Relaxed structures: amorphous SiO2/HfO2 with an oxide layer of 75% Po and 25% Sr

Each slab has the added oxide between SiO2 below and HfO2 above. Learned potentials melted, quenched and relaxed it. DFT then relaxed only its middle, for up to 12 steps.

A slab (Hf24O110Po6Si24Sr2), relaxed in r2SCAN:
166
Lattice="10.5 0 0 0 10.5 0 0 0 29" pbc="T T F"
O 5.556 5.339 5.067
O 2.915 6.08 5.094
O 3.831 10.454 5.107
O 4.749 7.971 5.188
O 6.627 9.704 5.211
O 1.243 9.675 5.342
O 7.293 3.114 5.619
Si 4.431 6.442 5.573
O 9.223 9.119 5.609
Si 5.069 9.499 5.646
O 1.045 4.351 5.728
O 0.517 7.113 5.726
Si 2.395 0.167 5.905
O 1.891 1.73 5.96
O 9.864 2.401 6.031
Si 1.555 5.878 5.984
Si 6.113 4.17 6.066
Si 0.204 8.68 6.118
Si 7.862 9.688 6.287
Si 0.844 2.901 6.464
O 4.822 3.277 6.538
Si 8.362 2.306 6.597
O 8.015 0.734 6.776
O 4.457 6.346 7.187
O 5.171 9.845 7.246
O 6.718 4.893 7.405
O 2.683 10.059 7.392
O 7.599 8.615 7.502
O 1.917 5.953 7.565
O 0.293 8.938 7.725
Si 4.509 2.993 8.118
O 8.348 3.036 8.068
O 0.941 3.118 8.078
Si 3.371 5.82 8.25
Si 4.021 10.445 8.227
O 3.85 1.557 8.317
Si 7.117 3.914 8.648
O 3.652 4.265 8.667
O 5.886 2.913 8.948
Si 7.729 8.333 9.111
Si 0.048 9.045 9.279
O 9.993 0.056 9.494
O 3.319 6.771 9.555
O 9.275 8.105 9.59
Si 0.839 3.116 9.704
O 6.987 7.046 9.734
O 4.08 9.852 9.676
O 7.085 9.603 9.889
O 7.524 4.598 10.012
O 1.419 8.688 10.07
O 9.888 2.569 10.193
O 1.887 2.06 10.405
O 1.072 4.531 10.456
Si 9.596 1.069 10.684
Si 2.517 7.626 10.668
Si 7.413 5.954 10.879
O 8.089 0.982 11.27
Si 4.055 9.898 11.276
Si 7.053 10.218 11.38
O 8.883 6.123 11.585
O 3.651 8.361 11.612
O 1.68 6.721 11.676
Si 1.674 1.3 11.825
O 5.478 10.466 11.769
O 0.168 0.636 11.858
Si 1.56 5.129 11.904
O 2.875 0.238 11.969
O 6.333 5.844 12.062
O 2.983 4.525 12.38
O 7.582 9.287 12.593
O 8.885 3.299 13.096
O 1.621 2.126 13.188
O 0.553 5.011 13.195
Po 8.99 5.323 13.499
O 4.703 2.487 13.791
O 6.896 1.18 14.032
Po 5.598 6.09 14.061
Po 3.003 3.343 14.185
Po 8.862 1.635 14.274
O 7.202 7.299 14.403
Po 6.679 9.45 14.468
O 6.726 4.604 14.777
O 9.924 6.421 15.239
Sr 1.543 9.674 15.389
O 8.396 9.702 15.375
Hf 5.98 2.628 15.51
O 4.885 7.558 15.509
O 2.402 1.609 15.757
O 2.174 7.381 15.767
O 8.114 2.577 15.87
O 0.713 3.697 15.857
O 4.321 3.914 15.972
Hf 1.085 5.758 16.003
O 10.382 1.062 16.113
O 5.298 0.839 16.234
Si 1.047 2.194 16.347
Sr 8.904 7.839 16.945
Hf 3.805 7.511 17.154
O 2.947 9.461 17.283
O 2.656 5.543 17.465
O 6.07 3.064 17.614
O 0.346 9.349 17.714
O 0.13 5.909 17.8
Hf 4.319 0.306 17.851
O 5.186 5.98 17.915
O 5.346 9 17.924
O 0.832 2.263 17.988
Hf 4.17 4.17 17.982
Hf 9.737 0.487 18.11
Po 9.409 3.967 18.211
O 3.616 2.218 18.272
O 8.153 9.943 18.366
O 8.613 2.105 18.827
O 7.687 7.379 18.914
O 2.752 7.528 19.103
O 7.859 4.47 19.343
Hf 6.685 2.511 19.378
Hf 1.539 5.911 19.378
Hf 6.654 9.111 19.387
Hf 1.569 9.168 19.354
Hf 6.431 5.986 19.465
O 2.855 0.281 19.606
O 5.754 0.649 19.587
Hf 2.071 2.17 19.602
O 2.689 4.153 19.591
O 0.247 0.509 19.867
O 0.112 4.131 19.856
O 5.39 4.055 19.904
O 0.353 7.57 19.985
O 5.405 7.592 20.072
O 1.366 2.323 21.567
O 6.616 2.323 21.566
O 1.367 5.823 21.57
O 6.617 5.825 21.567
O 1.37 9.318 21.572
O 6.618 9.321 21.568
O 4.089 2.331 21.761
O 9.339 2.322 21.76
O 4.088 5.834 21.763
O 9.34 5.826 21.764
O 4.089 9.328 21.763
O 9.341 9.322 21.763
Hf 5.204 0.579 22.049
Hf 5.204 4.082 22.049
Hf 10.455 0.574 22.05
Hf 10.454 4.074 22.05
Hf 5.207 7.58 22.052
Hf 10.458 7.574 22.055
Hf 2.619 2.329 23.151
Hf 7.867 2.322 23.15
Hf 2.619 5.83 23.155
Hf 7.869 5.824 23.152
Hf 2.622 9.327 23.156
Hf 7.87 9.322 23.152
O 1.323 0.579 23.525
O 6.572 0.577 23.524
O 1.323 4.08 23.525
O 6.573 4.078 23.524
O 1.328 7.574 23.531
O 6.577 7.575 23.526
O 3.765 0.581 23.574
O 9.014 0.573 23.574
O 3.765 4.081 23.576
O 9.014 4.071 23.573
O 3.771 7.582 23.582
O 9.019 7.575 23.58

A slab (Hf24O110Po6Si24Sr2), relaxed in r2SCAN:
166
Lattice="10.5 0 0 0 10.5 0 0 0 29" pbc="T T F"
O 7.792 6.409 5.098
O 9.318 0.576 5.212
O 5.131 6.697 5.206
O 0.735 9.336 5.236
O 4.4 3.028 5.288
O 6.5 4.325 5.251
O 9.634 3.344 5.382
O 7.236 1.981 5.537
O 1.735 3.892 5.473
O 2.828 7.731 5.495
O 10.344 5.91 5.589
Si 6.416 5.857 5.673
Si 8.843 1.992 5.872
Si 5.953 2.95 5.853
O 9.013 8.357 5.852
Si 9.833 9.723 5.948
Si 0.259 4.372 5.993
Si 9.035 6.769 6.054
Si 2.049 9.017 6.093
Si 3.193 3.701 6.202
O 2.794 10.474 6.201
Si 3.943 6.858 6.309
O 3.531 5.275 6.683
O 3.059 2.506 7.324
O 6.294 5.914 7.302
O 9.304 1.963 7.441
O 5.747 2.725 7.442
O 4.352 7.884 7.545
O 9.842 10.011 7.548
Si 2.815 0.906 7.553
O 0.318 4.396 7.62
O 8.743 6.346 7.626
O 1.593 8.544 7.576
O 1.346 0.961 8.244
Si 10.226 0.905 8.275
O 3.918 0.04 8.439
Si 7.461 5.685 8.404
O 7.516 4.09 8.721
Si 4.31 8.995 8.713
Si 6.525 2.811 8.882
O 1.611 6.341 8.891
Si 0.788 4.951 9.026
Si 1.736 7.927 9.092
O 5.788 9.156 9.311
O 7.445 1.566 9.357
O 1.787 3.811 9.566
O 3.172 8.403 9.709
O 9.918 0.912 9.833
O 7.067 6.406 9.833
O 9.984 5.166 9.985
O 5.403 2.827 10.053
O 0.708 8.373 10.277
Si 8.455 0.981 10.497
O 7.935 9.935 10.705
Si 6.354 9.596 10.75
O 3.423 1.698 11.234
Si 6.25 6.624 11.239
O 4.789 5.919 11.318
O 5.666 0.419 11.406
Si 5.054 1.952 11.415
Po 2.56 3.824 11.439
Si 10.127 5.342 11.601
O 6.215 8.238 11.624
O 8.62 1.697 11.896
O 1.078 2.461 11.931
O 1.226 5.304 11.89
Si 0.453 8.083 11.861
O 9.818 6.913 12.027
O 9.279 4.283 12.428
Po 1.994 0.552 12.503
O 10.245 9.425 12.492
O 6.892 6.006 12.636
O 5.298 2.916 12.669
O 1.833 7.953 12.713
Hf 9.836 2.406 13.366
Po 5.05 5.196 13.433
Po 8.489 9.225 13.566
O 3.616 0.505 13.728
O 2.821 3.999 13.778
O 0.947 1.203 14.084
O 3.944 6.967 14.112
Si 2.379 7.442 14.221
O 8.82 0.592 14.351
O 0.218 3.89 14.537
O 8.29 3.03 14.65
O 1.454 6.172 14.632
Po 8.431 5.129 14.719
Si 1.653 4.574 14.794
O 8.976 8.017 14.987
O 6.372 5.022 15.168
O 2.084 8.618 15.278
Po 3.655 1.699 15.41
O 5.668 1.345 15.605
Hf 7.625 1.417 15.84
O 2.203 4.219 16.269
O 3.37 0.155 16.57
O 8.832 4.902 16.617
O 7.859 10.218 16.75
Sr 5.594 9.146 17.011
Hf 1.942 9.266 17.189
O 0.222 10.381 17.529
O 7.663 2.356 17.633
Sr 5.768 4.032 17.596
O 7.541 7.812 17.713
O 0.397 7.853 17.703
O 3.71 2.657 17.817
O 3.531 8.203 17.77
O 0.341 2.545 17.864
Hf 9.14 9.037 17.912
Hf 1.956 3.841 18.223
Hf 9.139 3.832 18.272
O 5.393 6.051 18.498
O 0.193 4.923 18.825
O 5.597 0.279 18.854
O 2.249 0.161 19.046
O 2.546 5.577 19.012
O 7.728 4.901 19.096
Hf 0.38 1.092 19.241
Hf 7.147 6.767 19.335
Hf 3.89 7.054 19.343
O 8.929 10.487 19.346
Hf 3.903 1.335 19.354
Hf 7.268 1.278 19.446
Hf 0.568 6.782 19.396
O 9.191 7.724 19.747
O 9.088 2.516 19.88
O 2.091 2.601 19.877
O 5.668 2.602 19.873
O 2.068 7.978 19.947
O 5.625 8.049 19.947
O 0.365 1.445 21.522
O 3.862 1.446 21.522
O 7.364 1.447 21.524
O 0.365 6.697 21.514
O 3.866 6.698 21.514
O 7.367 6.698 21.516
O 0.365 3.972 21.712
O 3.862 3.972 21.709
O 7.364 3.974 21.712
O 0.365 9.224 21.712
O 3.87 9.225 21.711
O 7.368 9.226 21.708
Hf 2.113 2.855 22.004
Hf 5.613 2.858 22.002
Hf 9.114 2.857 22.003
Hf 2.117 8.109 21.995
Hf 5.618 8.109 21.995
Hf 9.116 8.108 21.998
Hf 0.366 0.192 23.106
Hf 3.868 0.192 23.105
Hf 7.367 0.193 23.105
Hf 0.366 5.445 23.099
Hf 3.864 5.445 23.098
Hf 7.365 5.445 23.099
O 2.113 1.485 23.48
O 5.611 1.49 23.478
O 9.117 1.488 23.478
O 2.116 4.295 23.529
O 5.613 4.299 23.524
O 9.114 4.297 23.527
O 2.114 6.738 23.467
O 5.615 6.74 23.469
O 9.118 6.738 23.471
O 2.118 9.543 23.525
O 5.62 9.546 23.527
O 9.114 9.544 23.53

A slab (Hf24O110Po6Si24Sr2), relaxed in r2SCAN:
166
Lattice="10.5 0 0 0 10.5 0 0 0 30" pbc="T T F"
O 3.676 7.601 5.482
O 3.082 10.198 5.616
O 5.307 5.463 5.697
O 2.122 2.226 5.778
O 2.661 4.949 5.772
O 0.123 4.007 5.974
O 5.762 9.239 5.989
Si 3.829 6.07 6.079
O 0.396 0.261 6.207
O 7.866 4.524 6.231
O 7.292 7.121 6.222
Si 4.127 9.036 6.161
O 8.884 2.026 6.332
Si 1.704 3.715 6.335
O 8.358 9.813 6.286
Si 1.979 0.696 6.354
Si 6.698 5.622 6.578
Si 9.169 3.607 6.656
Si 7.172 8.71 6.655
Si 9.377 0.523 6.784
O 3.804 6.419 7.662
O 4.008 9.13 7.778
O 2.336 0.606 7.949
O 1.901 3.538 7.938
O 6.119 5.39 8.13
O 9.402 3.874 8.241
O 7.287 8.563 8.289
O 9.405 0.626 8.411
O 8.967 6.445 8.525
Si 3.455 10.267 8.773
Si 4.685 5.792 8.853
Si 9.754 5.168 9.146
O 0.86 5.498 9.198
Si 8.414 7.812 9.199
O 4.608 0.813 9.296
Si 2.039 4.365 9.318
O 9.76 8.745 9.34
O 3.613 4.765 9.506
Si 9.404 10.272 9.723
O 2.651 9.397 9.911
O 5.154 6.789 10.032
O 7.86 10.302 10.135
O 1.645 3.581 10.678
O 9.327 4.949 10.7
O 8.011 7.559 10.746
O 10.327 0.416 10.885
O 5.742 9.279 10.919
Si 4.43 1.085 10.96
O 3.776 2.489 11.283
Si 5.296 7.785 11.288
Si 6.987 0.021 11.462
Si 2.805 9.185 11.501
O 5.874 1.181 11.577
O 3.508 0.077 11.935
O 3.763 7.909 11.894
O 10.064 2.819 12.014
Si 2.539 3.228 12.007
O 8.089 1.224 12.145
Si 9.674 1.282 12.106
Si 9.796 4.402 12.147
Si 7.769 7.928 12.307
O 1.482 8.819 12.376
O 6.289 7.192 12.49
O 3.3 4.531 12.651
O 7.425 9.486 12.682
O 0.588 5.164 12.787
O 1.818 2.443 13.211
O 8.569 4.581 13.21
O 9.049 7.761 13.265
O 10.15 0.472 13.476
Po 2.279 6.122 13.509
Hf 0.226 8.912 13.862
O 5.344 0.947 14.442
Sr 7.755 0.628 14.564
Si 8.385 3.794 14.631
O 6.959 3.018 14.672
O 0.745 7.162 14.743
Po 4.847 2.951 14.822
Hf 0.968 1.654 14.931
O 9.541 2.69 14.878
O 1.259 10.091 15.134
Po 3.8 10.19 15.11
O 3.639 7.684 15.203
O 3.017 1.555 15.317
O 2.543 5.089 15.312
O 5.33 5.467 15.428
Po 7.109 6.789 15.537
O 8.366 4.949 15.8
O 6.634 8.995 15.752
O 9.064 7.594 16.369
Po 10.462 6.051 16.478
Po 3.77 6.254 16.554
O 0.925 2.194 16.833
O 4.868 2.866 16.766
O 7.253 0.754 16.867
O 4.663 10.211 16.931
Si 6.299 9.995 17.012
O 1.629 6.939 17.326
O 6.775 6.783 17.472
Sr 7.887 2.623 18.267
O 9.82 6.481 18.523
O 6.632 9.29 18.466
O 10.012 3.85 18.612
O 2.784 4.19 18.569
Hf 1.223 2.715 18.716
Hf 4.555 2.908 18.75
O 6.123 4.214 18.671
Hf 8.14 7.805 18.669
O 2.524 9.149 18.655
O 9.787 9.093 18.702
Hf 0.992 7.981 18.999
O 3.014 1.621 19.201
O 5.71 1.423 19.266
O 0.645 1.085 19.742
O 4.504 6.341 20.031
O 8.147 1.032 20.081
O 7.866 6.432 20.056
Hf 2.729 10.374 20.139
Hf 9.764 5.042 20.18
O 1.234 6.441 20.248
Hf 6.404 10.386 20.238
Hf 2.87 5.258 20.313
Hf 6.215 5.28 20.277
Hf 9.691 10.397 20.297
O 4.502 3.818 20.72
O 1.054 3.879 20.701
O 8.092 3.99 20.72
O 8.013 9 20.66
O 4.534 9.588 20.683
O 1.034 9.171 20.757
O 2.795 5.063 22.369
O 6.297 5.066 22.371
O 9.786 5.064 22.373
O 2.793 10.311 22.365
O 6.293 10.314 22.359
O 9.784 10.313 22.361
O 2.797 2.534 22.558
O 6.294 2.537 22.563
O 9.792 2.537 22.561
O 2.796 7.784 22.56
O 6.299 7.783 22.564
O 9.795 7.783 22.561
Hf 1.046 3.651 22.85
Hf 1.045 8.899 22.846
Hf 4.548 8.898 22.844
Hf 8.045 8.9 22.845
Hf 4.546 3.65 22.851
Hf 8.043 3.654 22.854
Hf 2.795 1.061 23.948
Hf 6.294 1.06 23.948
Hf 9.791 1.063 23.947
Hf 2.796 6.313 23.952
Hf 6.297 6.313 23.957
Hf 9.794 6.314 23.956
O 1.046 5.016 24.324
O 4.546 5.016 24.326
O 8.043 5.017 24.335
O 1.038 10.266 24.317
O 4.547 10.264 24.317
O 8.04 10.267 24.319
O 1.046 2.207 24.37
O 4.543 2.206 24.377
O 8.043 2.209 24.377
O 1.046 7.459 24.375
O 4.546 7.458 24.375
O 8.048 7.462 24.379

A slab (Hf24O110Po6Si24Sr2), relaxed in r2SCAN:
166
Lattice="10.5 0 0 0 10.5 0 0 0 30" pbc="T T F"
O 2.317 4.683 5.422
O 4.77 3.497 5.615
O 10.159 4.002 5.584
O 4.715 6.122 5.692
O 7.372 3.883 5.974
Si 3.841 4.795 6.014
O 1.594 2.268 6.196
Si 1.159 3.825 6.21
O 6.919 7.622 6.226
O 6.469 1.469 6.447
Si 6.066 3.047 6.498
Si 8.874 3.632 6.536
O 2.811 0.039 6.568
O 8.157 9.908 6.569
Si 5.41 7.195 6.702
O 8.982 2.022 6.829
O 4.389 8.449 6.77
O 9.612 7.793 6.982
Si 7.846 0.887 7.125
Si 8.081 8.376 7.11
Si 2.26 1.358 7.344
Si 3.17 9.232 7.461
O 3.602 4.779 7.613
O 1.856 8.238 7.628
O 1.033 4.197 7.797
O 8.996 4.578 7.858
O 5.712 3.369 8.07
Si 0.318 7.854 8.103
O 3.384 2.216 8.157
O 5.585 6.609 8.217
O 1.217 0.791 8.447
Si 4.162 3.597 8.556
O 7.768 0.681 8.71
Si 10.361 4.846 8.711
O 7.567 8.204 8.669
O 3.718 9.927 8.837
O 0.245 6.421 8.877
O 10.392 9.069 9.08
Si 6.454 7.297 9.465
Si 0.763 1.22 9.933
O 9.714 1.745 9.944
O 4.075 4.017 10.09
Si 8.354 0.897 10.173
O 10.32 4.369 10.249
O 5.504 8.448 10.185
Si 4.4 9.608 10.249
O 1.608 2.438 10.558
O 7.019 6.361 10.611
Si 10.212 9.314 10.662
O 4.999 0.508 10.793
O 8.759 9.99 10.874
O 3.469 6.525 10.955
O 0.82 10.474 10.974
O 7.336 1.642 11.207
Si 0.824 3.633 11.338
Si 3.575 4.952 11.273
O 3.293 9.108 11.372
O 10.39 8.033 11.559
O 2.05 4.617 11.776
Si 6.076 0.897 11.954
Sr 8.36 4.834 12.03
Si 3.262 7.667 12.095
O 10.397 3.259 12.547
O 6.627 9.955 12.504
O 4.464 4.684 12.599
O 1.933 7.4 13.008
Si 0.263 7.524 13.077
O 5.385 1.7 13.154
O 4.506 7.542 13.153
O 9.894 6.255 13.447
Po 6.347 8.226 13.528
O 2.832 2.579 13.841
O 7.48 3.867 14.019
Po 3.681 0.69 14.133
Po 3.222 4.538 14.248
O 10.403 8.697 14.168
Sr 0.086 2.106 14.574
O 1.695 0.283 14.829
O 5.456 9.357 14.795
O 6.701 6.282 14.921
Si 6.601 4.627 15.045
O 4.967 4.159 15.335
O 7.687 8.794 15.646
O 1.665 3.76 15.769
Hf 0.778 9.354 15.777
O 4.49 0.812 16.003
O 2.345 8.239 16.101
Po 8.404 7.087 16.294
O 7.242 1.276 16.474
O 3.823 6.097 16.533
Hf 6.061 10.215 16.505
O 9.674 3.162 16.601
O 6.972 4.441 16.643
O 10.402 0.369 16.861
Si 3.299 7.511 17.14
O 10.241 8.014 17.201
Po 0.743 4.27 17.424
Hf 7.938 2.771 17.546
Hf 4.849 4.663 17.53
O 4.576 8.508 17.494
O 7.304 7.162 17.89
O 3.181 3.884 18.273
O 6.031 3.112 18.48
O 2.357 7.046 18.502
O 6.581 9.874 18.537
Hf 0.139 0.787 18.704
O 8.971 4.265 18.741
O 1.719 9.862 18.721
O 0.987 2.659 18.76
O 8.711 1.404 18.988
O 4.919 6.124 18.972
Hf 5.887 7.955 19.067
Hf 0.427 8.062 19.116
O 9.688 6.677 19.738
O 9.74 9.636 19.665
O 4.045 1.534 20.115
Hf 2.561 3.019 20.139
Hf 7.841 10.24 20.116
Hf 3.274 6.304 20.288
O 4.183 8.339 20.257
Hf 2.952 9.997 20.301
Hf 5.638 2.919 20.369
O 4.191 4.335 20.604
Po 9.055 4.997 20.552
O 1.553 1.171 20.718
O 1.685 4.875 20.672
O 6.982 8.452 20.699
O 6.755 1.28 20.834
O 6.971 4.642 20.755
O 1.684 8.258 20.787
O 2.911 3.007 22.412
O 8.162 3.004 22.415
O 2.906 6.514 22.409
O 8.158 6.503 22.414
O 2.913 10.005 22.407
O 8.164 9.998 22.415
O 0.385 3.007 22.603
O 5.638 3.005 22.609
O 0.382 6.507 22.603
O 5.633 6.505 22.606
O 0.387 10.006 22.602
O 5.638 10.005 22.608
Hf 1.503 1.256 22.892
Hf 6.753 1.254 22.901
Hf 1.499 4.759 22.894
Hf 6.75 4.757 22.899
Hf 1.502 8.257 22.891
Hf 6.751 8.255 22.899
Hf 4.166 3.004 23.996
Hf 9.418 3.004 23.996
Hf 4.163 6.506 23.994
Hf 9.416 6.505 23.995
Hf 4.166 10.004 23.993
Hf 9.421 10.002 23.995
O 0.067 1.254 24.416
O 2.874 1.257 24.364
O 5.314 1.254 24.421
O 8.127 1.257 24.37
O 0.065 4.756 24.418
O 2.871 4.761 24.365
O 5.311 4.756 24.422
O 8.124 4.757 24.369
O 0.066 8.255 24.418
O 2.873 8.261 24.365
O 5.314 8.253 24.421
O 8.124 8.254 24.372

A slab (Hf24O110Po6Si24Sr2), relaxed in r2SCAN:
166
Lattice="10.5 0 0 0 10.5 0 0 0 30" pbc="T T F"
O 1.498 8.148 5.439
O 9.318 9.075 5.54
O 4.139 8.991 5.568
O 6.758 9.815 5.808
O 3.448 6.298 5.859
Si 2.994 7.885 6.042
Si 0.307 8.926 6.23
O 0.81 10.486 6.333
Si 5.265 9.789 6.494
Si 8.231 9.89 6.467
O 5.073 0.924 6.669
O 8.931 0.849 6.858
O 4.364 3.748 6.899
O 0.397 2.699 7.111
Si 3.603 5.219 7.119
Si 0.012 1.104 7.221
Si 4.455 2.186 7.506
O 2.082 4.79 7.55
O 2.825 8.132 7.649
O 10.45 8.149 7.648
O 2.952 1.601 7.704
O 5.263 8.869 7.872
O 8.076 9.159 7.9
Si 1.056 3.74 8.22
O 4.382 6.175 8.227
O 8.307 6.559 8.319
Si 4.171 7.804 8.508
Si 9.045 8.014 8.478
O 0.596 0.721 8.719
O 5.297 2.321 8.905
Si 2.056 1.378 9.037
O 6.665 4.502 9.02
O 10.365 4.466 9.026
O 1.782 2.924 9.427
Si 7.391 5.93 9.543
Si 5.758 3.531 9.898
O 6.511 7.143 10.034
O 9.117 8.601 9.996
O 4.014 8.103 10.05
Sr 6.775 9.555 10.063
O 2.842 0.607 10.215
O 4.47 4.237 10.518
Si 9.65 4.222 10.506
O 8.463 5.317 10.623
O 9.026 2.676 10.723
O 0.593 7.412 10.92
O 2.394 5.591 10.983
O 6.456 2.749 11.116
Si 10.024 8.553 11.399
Si 3.3 4.416 11.631
Si 4.237 8.232 11.654
Si 7.837 2.17 11.757
O 0.1 4.34 11.791
O 4.959 9.671 11.824
O 7.692 0.582 11.863
Po 3.979 1.207 11.874
Si 1.724 6.782 11.859
O 0.11 9.912 11.904
O 2.723 2.947 11.977
O 2.78 7.97 12.275
O 5.227 7.25 12.494
O 9.053 7.86 12.549
Sr 0.622 1.604 12.746
O 6.364 4.964 13.013
O 3.804 5.065 13.028
O 2.854 0.457 13.217
O 8.037 2.985 13.204
O 1.185 6.332 13.304
Si 5.112 5.912 13.429
Po 7.533 8.979 13.52
Po 10.145 5.091 13.785
Si 6.901 3.843 14.076
O 5.706 2.752 14.377
O 0.554 3.475 14.381
O 8.947 9.976 14.459
O 0.764 0.522 15.025
O 5.131 6.358 14.974
Po 0.479 9.022 15.071
O 6.447 10.179 15.071
Po 4.339 9.614 15.221
O 7.374 4.733 15.34
O 7.637 7.765 15.279
O 0.211 6.233 15.606
O 4.117 1.021 15.79
Si 4.916 2.447 15.789
O 3.729 3.572 15.914
O 2.304 9.043 16.224
Hf 6.586 6.429 16.363
Hf 8.048 9.912 16.526
O 8.92 1.192 16.633
Po 0.302 1.881 16.621
O 9.773 4.008 16.672
O 5.106 8.554 16.709
O 9.861 9.007 16.731
Si 0.33 5.253 16.854
O 5.929 2.64 16.997
O 1.807 4.691 17.214
Si 3.305 4.15 17.373
O 0.993 0.464 18.037
O 4.369 5.278 17.953
O 7.192 5.106 18.147
O 6.93 7.586 18.05
O 10.2 5.797 18.242
O 7.003 10.291 18.217
Hf 2.182 9.3 18.33
O 3.634 2.983 18.469
O 3.903 10.452 18.479
Hf 8.948 4.018 18.594
O 10.263 2.546 18.754
Hf 5.737 3.579 18.783
O 3.56 7.863 18.834
Hf 5.391 8.942 18.78
O 7.59 2.685 19.151
O 0.897 8.147 19.171
Hf 3.877 6.233 19.925
Hf 7.3 6.514 19.891
Hf 7.203 0.884 19.959
Hf 0.45 1.103 19.991
Hf 3.587 1.348 19.979
Hf 0.11 6.659 20.038
O 5.439 2.151 20.149
O 5.579 7.506 20.239
O 8.857 7.595 20.218
O 2.029 5.584 20.32
O 2.056 10.258 20.344
O 9.064 0.233 20.383
O 1.942 2.329 20.382
O 5.519 4.958 20.364
O 8.976 4.98 20.369
O 5.624 10.147 20.451
O 0.278 0.967 22.077
O 3.763 0.96 22.072
O 7.282 0.962 22.077
O 0.279 6.216 22.072
O 3.779 6.212 22.075
O 7.26 6.215 22.077
O 0.273 3.693 22.275
O 3.772 3.683 22.259
O 7.267 3.689 22.265
O 0.278 8.939 22.264
O 3.776 8.935 22.266
O 7.279 8.939 22.274
Hf 2.025 4.806 22.556
Hf 5.517 4.809 22.56
Hf 9.02 4.804 22.557
Hf 2.026 10.057 22.558
Hf 5.525 10.05 22.556
Hf 9.029 10.058 22.564
Hf 0.274 2.221 23.661
Hf 3.769 2.22 23.653
Hf 7.27 2.223 23.655
Hf 0.277 7.473 23.655
Hf 3.775 7.469 23.659
Hf 7.274 7.468 23.661
O 2.021 0.929 24.033
O 5.52 0.928 24.02
O 9.027 0.93 24.035
O 2.027 6.179 24.027
O 5.52 6.177 24.038
O 9.023 6.179 24.023
O 2.027 3.371 24.084
O 5.517 3.369 24.084
O 9.016 3.37 24.083
O 2.025 8.621 24.085
O 5.524 8.619 24.086
O 9.03 8.619 24.087
